Relaxed point defects in CaGeO3 (Pnma)

Each is one defect in a periodic cell, named by the atoms that it adds and removes. Nearby atoms may have rearranged, and its site needn't be the most stable one. Unless it was free, the lattice is the bulk crystal's, which may come from another functional.

Cl in place of one O atom (Ca16ClGe16O47, charge +1), loosely relaxed in r2SCAN:
80
Lattice="0 0 10.5217 -5.2855 -7.4486 5.2608 5.2855 -7.4486 5.2608" pbc="T T T"
Ca -0.23 -1.907 2.666
O 1.136 -3.476 3.75
O -1.522 -3.461 4.134
O -0.101 -5.588 4.923
Ca -2.488 -5.588 5.272
Ca 2.834 -5.588 5.3
Ge -0.015 -3.721 5.259
O 0.038 -1.863 5.611
O -3.773 -7.201 6.425
O 1.498 -7.181 6.38
O 1.497 -3.994 6.383
O 4.125 -7.217 6.734
O -1.154 -7.219 6.769
O -1.156 -3.959 6.766
O -2.54 -9.45 7.41
O 2.662 -9.3 7.567
Ge -2.651 -7.733 7.849
Ca 0.22 -5.588 7.818
Ge 2.634 -11.148 7.915
Ca -0.135 -9.358 7.909
Ge 2.631 -7.44 7.881
Ge 2.63 -3.735 7.882
Ca -0.135 -1.819 7.909
O 2.617 -5.588 8.217
Cl -2.623 -5.587 8.472
O 1.146 -10.934 9.042
O -4.137 -7.851 9
O 1.129 -7.688 9.006
O 1.129 -3.488 9.009
O -1.491 -10.934 9.367
O -1.494 -7.887 9.368
O 3.796 -7.686 9.362
O -1.493 -3.288 9.363
O -0.169 -5.588 10.131
O -0.018 -13.036 10.223
Ca 2.451 -9.256 10.404
Ge 0.002 -11.155 10.529
Ca -2.837 -9.375 10.52
Ge -5.268 -7.451 10.501
Ge -0.011 -7.456 10.501
Ca 2.87 -5.588 10.528
Ge -0.013 -3.72 10.5
Ge 0.002 -0.019 10.529
O 0.104 -9.31 10.896
Ca -2.411 -5.589 10.937
O 0.102 -1.865 10.895
O 1.49 -7.117 11.625
O 1.49 -4.057 11.626
O 1.511 -11.425 11.688
O -3.792 -7.233 11.674
O -1.162 -11.405 11.993
O -1.132 -7.226 12.04
O 4.159 -7.116 11.988
O -1.133 -3.95 12.037
O 2.744 -9.173 12.67
O -2.624 -9.325 12.829
Ca 0.052 -13.034 13.075
Ge 2.635 -10.891 13.108
Ge 2.645 -7.389 13.126
Ca 0.19 -5.586 13.13
Ge 2.645 -3.786 13.126
Ca -0.229 -9.27 13.188
Ge -2.651 -7.477 13.177
O -2.688 -5.589 13.452
O 2.579 -5.587 13.537
O 1.15 -10.775 14.261
O -4.141 -7.691 14.302
O 1.135 -7.699 14.27
O -1.489 -10.938 14.622
O 3.793 -7.689 14.629
O -1.523 -7.715 14.659
O 0.024 -13.037 15.366
Ca -2.836 -9.367 15.665
Ge 0.019 -11.174 15.761
Ca 2.45 -9.25 15.78
Ge -0.015 -7.455 15.782
O 0.04 -9.314 16.133
O 1.493 -11.393 16.936
O -1.127 -11.508 17.246
Ca 0.168 -13.036 18.417
